Relaxed structures: P63/mmc Ta2AlC(0001) on Fm-3m Cu(111)

9 cells of Ta2AlC(0001) on 13 of Cu(111), with [2-1-10] along [3-41]; the film is strained by −1.1% and −1.1% in the plane and +1.2% along its normal. The learned potential PET-MAD placed the film on the substrate, for up to three pairs of terminations. DFT then relaxed up to 6 Å on each side of the interface, with the rest of the substrate held and the rest of the film rigid, and the same atoms of each slab alone.

The interface (18 Al, 18 C, 78 Cu and 36 Ta atoms), relaxed in r2SCAN+rVV10:
150
Lattice="-2.5239 8.7432 0 -6.3098 -6.5574 0 0 0 38.4" pbc="T T F"
Cu -6.309 -3.648 7.047
Cu -3.785 -3.648 7.047
Cu -7.571 -1.462 7.047
Cu -5.047 -1.462 7.047
Cu -2.523 -1.462 7.047
Cu -6.309 0.724 7.047
Cu -3.785 0.724 7.047
Cu -1.261 0.724 7.047
Cu -7.571 2.909 7.047
Cu -5.047 2.909 7.047
Cu -2.523 2.909 7.047
Cu -3.785 5.095 7.047
Cu -2.523 7.281 7.047
Cu -6.31 -5.106 9.074
Cu -5.048 -2.92 9.074
Cu -6.31 -0.734 9.074
Cu -3.786 -0.734 9.074
Cu -1.262 -0.734 9.074
Cu -7.572 1.452 9.074
Cu -5.048 1.452 9.074
Cu -2.524 1.452 9.074
Cu -6.31 3.638 9.074
Cu -3.786 3.638 9.074
Cu -1.262 3.638 9.074
Cu -5.048 5.823 9.074
Cu -2.524 5.823 9.074
Cu -5.043 -4.369 11.107
Cu -6.305 -2.184 11.107
Cu -3.781 -2.184 11.107
Cu -7.567 0.002 11.107
Cu -5.043 0.002 11.107
Cu -2.519 0.002 11.107
Cu -8.829 2.188 11.107
Cu -6.305 2.188 11.107
Cu -3.781 2.188 11.107
Cu -1.257 2.188 11.107
Cu -5.043 4.374 11.107
Cu -2.519 4.374 11.107
Cu -3.781 6.559 11.107
Cu -6.322 0.724 13.148
Cu -3.771 0.72 13.13
Cu -1.243 0.731 13.146
Cu -5.057 2.923 13.133
Cu -2.506 2.94 13.13
Cu -3.772 5.128 13.148
Cu -6.3 -3.629 13.195
Cu -3.778 -3.638 13.198
Cu -5.035 -1.457 13.197
Cu -2.507 -1.466 13.172
Cu -7.555 -1.435 13.175
Cu -7.586 2.924 13.171
Cu -2.52 7.296 13.157
Cu -5.035 1.422 15.108
Cu -2.479 1.498 15.113
Cu -3.812 3.684 15.113
Cu -3.679 -0.746 15.219
Cu -1.216 -0.71 15.22
Cu -7.574 1.442 15.22
Cu -6.373 3.588 15.227
Cu -1.264 3.752 15.23
Cu -2.524 5.874 15.231
Cu -6.352 -5.062 15.281
Cu -5.027 -2.902 15.282
Cu -6.246 -0.689 15.282
Cu -5.025 5.79 15.276
Cu -3.786 2.208 16.986
Cu -7.612 -0.138 17.345
Cu -4.644 -0.078 17.311
Cu -2.213 0.293 17.27
Cu -6.189 1.806 17.267
Cu -8.636 2.191 17.339
Cu -1.379 2.557 17.32
Cu -5.297 4.112 17.31
Cu -2.884 4.5 17.284
Cu -3.836 6.721 17.344
Cu -5.183 -4.366 17.373
Cu -3.684 -2.299 17.369
Cu -6.218 -2.066 17.378
Ta -2.896 -0.752 19.544
Ta -5.873 -0.002 19.545
Ta -0.763 1.438 19.542
Ta -3.729 2.192 19.48
Ta -6.696 2.943 19.53
Ta -1.61 4.384 19.542
Ta -4.558 5.137 19.544
Ta -4.993 -2.913 19.577
Ta -2.472 7.294 19.563
C -6.681 -3.416 20.797
C -4.583 -1.213 20.795
C -7.527 -0.499 20.82
C -2.481 0.965 20.764
C -5.412 1.696 20.76
C -8.356 2.418 20.816
C -3.313 3.868 20.771
C -6.246 4.609 20.799
C -4.158 6.796 20.821
Ta -5.416 -4.633 22.077
Ta -3.319 -2.446 22.08
Ta -6.261 -1.722 22.08
Ta -1.22 -0.256 22.072
Ta -4.161 0.474 22.055
Ta -7.093 1.2 22.071
Ta -2.06 2.646 22.055
Ta -4.991 3.375 22.053
Ta -2.897 5.556 22.074
Al -4.996 -2.924 24.314
Al -2.892 -0.738 24.314
Al -5.837 -0.01 24.314
Al -0.789 1.448 24.314
Al -3.734 2.176 24.314
Al -6.678 2.905 24.314
Al -1.63 4.362 24.314
Al -4.575 5.091 24.314
Al -2.472 7.276 24.314
Ta -5.417 -4.623 26.558
Ta -3.314 -2.437 26.558
Ta -6.259 -1.708 26.558
Ta -1.211 -0.251 26.558
Ta -4.156 0.478 26.558
Ta -7.1 1.206 26.558
Ta -2.052 2.663 26.558
Ta -4.997 3.392 26.558
Ta -2.894 5.578 26.558
C -6.678 -3.409 27.843
C -4.575 -1.223 27.843
C -7.519 -0.495 27.843
C -2.472 0.963 27.843
C -5.416 1.691 27.843
C -8.361 2.42 27.843
C -3.313 3.877 27.843
C -6.257 4.606 27.843
C -4.154 6.791 27.843
Ta -4.997 -2.922 29.109
Ta -2.894 -0.736 29.109
Ta -5.838 -0.008 29.109
Ta -0.79 1.45 29.109
Ta -3.735 2.178 29.109
Ta -6.679 2.907 29.109
Ta -1.632 4.364 29.109
Ta -4.576 5.093 29.109
Ta -2.473 7.278 29.109
Al -5.416 -4.626 31.348
Al -3.313 -2.44 31.348
Al -6.257 -1.711 31.348
Al -1.21 -0.254 31.348
Al -4.154 0.474 31.348
Al -7.099 1.203 31.348
Al -2.051 2.66 31.348
Al -4.995 3.389 31.348
Al -2.892 5.575 31.348

The strained slab of P63/mmc Ta2AlC(0001) alone (18 Al, 18 C and 36 Ta atoms), relaxed in r2SCAN+rVV10:
72
Lattice="-2.5239 8.7432 0 -6.3098 -6.5574 0 0 0 25.6" pbc="T T F"
Ta -4.964 -2.917 6.932
Ta -2.861 -0.731 6.932
Ta -5.806 -0.002 6.932
Ta -0.758 1.455 6.932
Ta -3.703 2.183 6.932
Ta -6.647 2.912 6.932
Ta -1.599 4.369 6.932
Ta -4.544 5.098 6.932
Ta -2.441 7.284 6.932
C -6.652 -3.42 8.162
C -4.548 -1.234 8.162
C -7.493 -0.506 8.162
C -2.445 0.951 8.162
C -5.389 1.68 8.162
C -8.334 2.409 8.162
C -3.286 3.866 8.162
C -6.231 4.594 8.162
C -4.128 6.78 8.162
Ta -5.393 -4.648 9.438
Ta -3.289 -2.462 9.438
Ta -6.234 -1.734 9.438
Ta -1.186 -0.276 9.438
Ta -4.131 0.452 9.438
Ta -7.075 1.181 9.438
Ta -2.027 2.638 9.438
Ta -4.972 3.367 9.438
Ta -2.869 5.552 9.438
Al -4.969 -2.935 11.686
Al -2.865 -0.75 11.686
Al -5.81 -0.021 11.686
Al -0.762 1.436 11.686
Al -3.707 2.165 11.686
Al -6.651 2.893 11.686
Al -1.603 4.351 11.686
Al -4.548 5.079 11.686
Al -2.445 7.265 11.686
Ta -5.39 -4.634 13.929
Ta -3.287 -2.448 13.929
Ta -6.232 -1.72 13.929
Ta -1.184 -0.262 13.929
Ta -4.128 0.466 13.929
Ta -7.073 1.195 13.929
Ta -2.025 2.652 13.929
Ta -4.97 3.381 13.929
Ta -2.866 5.566 13.929
C -6.651 -3.42 15.214
C -4.548 -1.234 15.214
C -7.492 -0.506 15.214
C -2.445 0.951 15.214
C -5.389 1.68 15.214
C -8.334 2.408 15.214
C -3.286 3.866 15.214
C -6.23 4.594 15.214
C -4.127 6.78 15.214
Ta -4.97 -2.933 16.481
Ta -2.866 -0.748 16.481
Ta -5.811 -0.019 16.481
Ta -0.763 1.438 16.481
Ta -3.708 2.167 16.481
Ta -6.652 2.895 16.481
Ta -1.605 4.353 16.481
Ta -4.549 5.081 16.481
Ta -2.446 7.267 16.481
Al -5.389 -4.637 18.719
Al -3.286 -2.451 18.719
Al -6.23 -1.723 18.719
Al -1.183 -0.266 18.719
Al -4.127 0.463 18.719
Al -7.072 1.192 18.719
Al -2.024 2.649 18.719
Al -4.968 3.377 18.719
Al -2.865 5.563 18.719

The interface (18 Al, 18 C, 78 Cu and 36 Ta atoms), relaxed in r2SCAN+rVV10:
150
Lattice="-2.5239 8.7432 0 -6.3098 -6.5574 0 0 0 38.4" pbc="T T F"
Cu -6.309 -3.648 7.135
Cu -3.785 -3.648 7.135
Cu -7.571 -1.462 7.135
Cu -5.047 -1.462 7.135
Cu -2.523 -1.462 7.135
Cu -6.309 0.724 7.135
Cu -3.785 0.724 7.135
Cu -1.261 0.724 7.135
Cu -7.571 2.909 7.135
Cu -5.047 2.909 7.135
Cu -2.523 2.909 7.135
Cu -3.785 5.095 7.135
Cu -2.523 7.281 7.135
Cu -6.31 -5.106 9.162
Cu -5.048 -2.92 9.162
Cu -6.31 -0.734 9.162
Cu -3.786 -0.734 9.162
Cu -1.262 -0.734 9.162
Cu -7.572 1.452 9.162
Cu -5.048 1.452 9.162
Cu -2.524 1.452 9.162
Cu -6.31 3.638 9.162
Cu -3.786 3.638 9.162
Cu -1.262 3.638 9.162
Cu -5.048 5.823 9.162
Cu -2.524 5.823 9.162
Cu -5.043 -4.369 11.195
Cu -6.305 -2.184 11.195
Cu -3.781 -2.184 11.195
Cu -7.567 0.002 11.195
Cu -5.043 0.002 11.195
Cu -2.519 0.002 11.195
Cu -8.829 2.188 11.195
Cu -6.305 2.188 11.195
Cu -3.781 2.188 11.195
Cu -1.257 2.188 11.195
Cu -5.043 4.374 11.195
Cu -2.519 4.374 11.195
Cu -3.781 6.559 11.195
Cu -3.795 -3.625 13.239
Cu -2.519 -1.442 13.25
Cu -6.317 0.735 13.237
Cu -3.775 0.726 13.229
Cu -7.59 2.92 13.23
Cu -5.047 2.927 13.203
Cu -2.514 2.924 13.234
Cu -3.785 5.129 13.225
Cu -2.533 7.3 13.249
Cu -6.318 -3.636 13.271
Cu -5.047 -1.452 13.27
Cu -7.571 -1.438 13.267
Cu -1.261 0.725 13.251
Cu -5.018 1.473 15.208
Cu -6.333 3.636 15.208
Cu -3.794 3.698 15.2
Cu -6.326 -5.106 15.315
Cu -5.067 -2.914 15.331
Cu -6.292 -0.698 15.328
Cu -3.759 -0.702 15.311
Cu -7.588 1.459 15.278
Cu -2.497 1.487 15.267
Cu -1.278 3.695 15.326
Cu -5.072 5.872 15.27
Cu -2.552 5.883 15.311
Cu -1.27 -0.705 15.361
Cu -6.253 2.137 17.214
Cu -3.76 2.298 17.197
Cu -5.136 4.37 17.191
Cu -5.044 -4.456 17.345
Cu -4.962 0.08 17.345
Cu -2.634 4.452 17.339
Cu -3.862 -2.174 17.385
Cu -6.322 -2.149 17.44
Cu -7.559 -0.024 17.388
Cu -1.237 2.283 17.387
Cu -2.488 0.142 17.482
Cu -8.78 2.126 17.492
Cu -3.923 6.572 17.485
Al -5.066 -3.273 19.471
Al -2.943 -1.227 19.497
Al -6.03 -0.472 19.471
Al -0.946 0.992 19.501
Al -3.894 1.543 19.451
Al -6.914 2.609 19.454
Al -1.649 3.841 19.472
Al -4.479 4.705 19.451
Al -2.534 6.897 19.501
Ta -6.765 -3.844 21.722
Ta -4.665 -1.648 21.719
Ta -7.616 -0.927 21.723
Ta -2.57 0.523 21.727
Ta -5.527 1.262 21.695
Ta -8.461 1.997 21.73
Ta -3.398 3.433 21.693
Ta -6.34 4.189 21.693
Ta -4.234 6.365 21.727
C -5.5 -5.058 22.975
C -3.406 -2.875 22.973
C -6.351 -2.149 22.977
C -1.305 -0.691 22.99
C -4.259 0.043 22.974
C -7.196 0.765 22.976
C -2.144 2.221 22.973
C -5.09 2.952 22.955
C -2.987 5.126 22.973
Ta -5.089 -3.372 24.247
Ta -5.936 -0.457 24.247
Ta -3.836 1.73 24.239
Ta -6.771 2.458 24.241
Ta -1.728 3.909 24.246
Ta -4.672 4.637 24.238
Ta -2.994 -1.187 24.25
Ta -0.884 1.001 24.251
Ta -2.568 6.823 24.251
Al -6.773 -3.847 26.494
Al -4.669 -1.662 26.494
Al -7.614 -0.933 26.494
Al -2.566 0.524 26.494
Al -5.511 1.253 26.494
Al -8.455 1.981 26.494
Al -3.407 3.439 26.494
Al -6.352 4.167 26.494
Al -4.249 6.353 26.494
Ta -5.089 -3.36 28.719
Ta -2.986 -1.174 28.719
Ta -5.93 -0.445 28.719
Ta -0.882 1.012 28.719
Ta -3.827 1.74 28.719
Ta -6.771 2.469 28.719
Ta -1.724 3.926 28.719
Ta -4.668 4.655 28.719
Ta -2.565 6.841 28.719
C -5.508 -5.059 30.005
C -3.404 -2.873 30.005
C -6.349 -2.145 30.005
C -1.301 -0.688 30.005
C -4.246 0.041 30.005
C -7.19 0.77 30.005
C -2.142 2.227 30.005
C -5.087 2.955 30.005
C -2.984 5.141 30.005
Ta -6.772 -3.845 31.297
Ta -4.668 -1.659 31.297
Ta -7.613 -0.93 31.297
Ta -2.565 0.527 31.297
Ta -5.51 1.255 31.297
Ta -8.454 1.984 31.297
Ta -3.407 3.441 31.297
Ta -6.351 4.17 31.297
Ta -4.248 6.356 31.297

The strained slab of P63/mmc Ta2AlC(0001) alone (18 Al, 18 C and 36 Ta atoms), relaxed in r2SCAN+rVV10:
72
Lattice="-2.5239 8.7432 0 -6.3098 -6.5574 0 0 0 25.6" pbc="T T F"
Al -5.094 -3.378 6.888
Al -2.991 -1.192 6.888
Al -5.936 -0.463 6.888
Al -0.888 0.994 6.888
Al -3.832 1.722 6.888
Al -6.777 2.451 6.888
Al -1.729 3.908 6.888
Al -4.674 4.637 6.888
Al -2.57 6.823 6.888
Ta -6.774 -3.851 9.141
Ta -4.671 -1.665 9.141
Ta -7.616 -0.937 9.141
Ta -2.568 0.52 9.141
Ta -5.512 1.249 9.141
Ta -8.457 1.978 9.141
Ta -3.409 3.435 9.141
Ta -6.354 4.163 9.141
Ta -4.25 6.349 9.141
C -5.514 -5.073 10.403
C -3.411 -2.887 10.403
C -6.356 -2.158 10.403
C -1.308 -0.701 10.403
C -4.252 0.028 10.403
C -7.197 0.756 10.403
C -2.149 2.213 10.403
C -5.094 2.942 10.403
C -2.99 5.128 10.403
Ta -5.096 -3.383 11.672
Ta -2.993 -1.197 11.672
Ta -5.937 -0.469 11.672
Ta -0.889 0.988 11.672
Ta -3.834 1.717 11.672
Ta -6.779 2.446 11.672
Ta -1.731 3.903 11.672
Ta -4.675 4.631 11.672
Ta -2.572 6.817 11.672
Al -6.777 -3.858 13.916
Al -4.673 -1.672 13.916
Al -7.618 -0.944 13.916
Al -2.57 0.513 13.916
Al -5.515 1.242 13.916
Al -8.459 1.971 13.916
Al -3.411 3.428 13.916
Al -6.356 4.156 13.916
Al -4.253 6.342 13.916
Ta -5.093 -3.371 16.142
Ta -2.99 -1.185 16.142
Ta -5.934 -0.456 16.142
Ta -0.886 1.001 16.142
Ta -3.831 1.729 16.142
Ta -6.775 2.458 16.142
Ta -1.728 3.915 16.142
Ta -4.672 4.644 16.142
Ta -2.569 6.83 16.142
C -5.512 -5.07 17.428
C -3.408 -2.884 17.428
C -6.353 -2.156 17.428
C -1.305 -0.699 17.428
C -4.25 0.03 17.428
C -7.194 0.759 17.428
C -2.146 2.216 17.428
C -5.091 2.945 17.428
C -2.988 5.13 17.428
Ta -6.776 -3.856 18.72
Ta -4.672 -1.67 18.72
Ta -7.617 -0.941 18.72
Ta -2.569 0.516 18.72
Ta -5.514 1.244 18.72
Ta -8.458 1.973 18.72
Ta -3.41 3.43 18.72
Ta -6.355 4.159 18.72
Ta -4.252 6.345 18.72
